Relaxed crystal structures

Sr3CaN2Cl2 (Cm), relaxed in HSE06:
{"group": "Cm", "cell": {"a": 14.08, "b": 3.825, "c": 6.628, "beta": 98.95}, "sites": [["Sr", "2a", 0, 0, 0], ["Sr", "2a", 0.1943, 0, 0.7321], ["Sr", "2a", 0.5026, 0, 0.4994], ["Ca", "2a", 0.6837, 0, 0.2238], ["N", "2a", 0.0991, 0, 0.3595], ["N", "2a", 0.5974, 0, 0.8712], ["Cl", "2a", 0.3403, 0, 0.1224], ["Cl", "2a", 0.8452, 0, 0.6062]]}

CaSnN2 (R-3m), relaxed in PBE:
{"group": "R-3m", "cell": {"a": 3.341, "c": 16.643}, "sites": [["Ca", "3a", 0, 0, 0], ["Sn", "3b", 0, 0, 0.5], ["N", "6c", 0, 0, 0.2399]]}

MgSnN2 (Pmc21), relaxed in HSE06:
{"group": "Pmc2_1", "cell": {"a": 3.391, "b": 5.955, "c": 5.46}, "sites": [["Mg", "2a", 0, 0.3338, 0], ["Sn", "2b", 0.5, 0.8342, 0.0032], ["N", "2a", 0, 0.3319, 0.3852], ["N", "2b", 0.5, 0.8384, 0.3815]]}

BaTiN2 (P4/nmm), relaxed in HSE06:
{"group": "P4/nmm", "origin": 2, "cell": {"a": 3.967, "c": 8.037}, "sites": [["Ba", "2c", 0.25, 0.25, 0.8305], ["Ti", "2c", 0.25, 0.25, 0.4203], ["N", "2b", 0.75, 0.25, 0.5], ["N", "2c", 0.25, 0.25, 0.1964]]}

SrSnN2 (R-3m), relaxed in PBE:
{"group": "R-3m", "cell": {"a": 3.435, "c": 17.415}, "sites": [["Sr", "3a", 0, 0, 0], ["Sn", "3b", 0, 0, 0.5], ["N", "6c", 0, 0, 0.2354]]}

BaCaTi2N4 (P4mm), relaxed in HSE06:
{"group": "P4mm", "cell": {"a": 3.882, "c": 7.777}, "sites": [["Ba", "1a", 0, 0, 0.835], ["Ca", "1b", 0.5, 0.5, 0.159], ["Ti", "1a", 0, 0, 0.4079], ["Ti", "1b", 0.5, 0.5, 0.5782], ["N", "2c", 0.5, 0, 0.4913], ["N", "1a", 0, 0, 0.1749], ["N", "1b", 0.5, 0.5, 0.811]]}

Sr2LaN2Cl (P-3m1), relaxed in HSE06:
{"group": "P-3m1", "cell": {"a": 3.819, "c": 10.121}, "sites": [["Cl", "1a", 0, 0, 0], ["Sr", "2d", "1/3", "2/3", 0.2184], ["N", "2d", "2/3", "1/3", 0.3519], ["La", "1b", 0, 0, 0.5]]}

Sr2La2N3Cl (R-3m), no spin, relaxed in HSE06:
{"group": "R-3m", "cell": {"a": 3.793, "c": 39.57}, "sites": [["Cl", "3a", 0, 0, 0], ["N", "3b", 0, 0, 0.5], ["La", "6c", 0, 0, 0.1284], ["N", "6c", 0, 0, 0.243], ["Sr", "6c", 0, 0, 0.3894]]}

Ca2La2N3I (R-3m), no spin, relaxed in HSE06:
{"group": "R-3m", "cell": {"a": 3.766, "c": 40.141}, "sites": [["I", "3a", 0, 0, 0], ["N", "3b", 0, 0, 0.5], ["La", "6c", 0, 0, 0.1288], ["N", "6c", 0, 0, 0.2421], ["Ca", "6c", 0, 0, 0.3946]]}

Ca2La2N3I (R-3m), relaxed in HSE06:
{"group": "R-3m", "cell": {"a": 3.766, "c": 40.141}, "sites": [["I", "3a", 0, 0, 0], ["N", "3b", 0, 0, 0.5], ["La", "6c", 0, 0, 0.1288], ["N", "6c", 0, 0, 0.2421], ["Ca", "6c", 0, 0, 0.3946]]}
